Relaxed crystal structures

Ti2CF2 (P-3m1), relaxed in r2SCAN:
{"group": "P-3m1", "cell": {"a": 3.043, "c": 7.158}, "sites": [["C", "1a", 0, 0, 0], ["Ti", "2d", "1/3", "2/3", 0.1585], ["F", "2d", "2/3", "1/3", 0.3305]]}
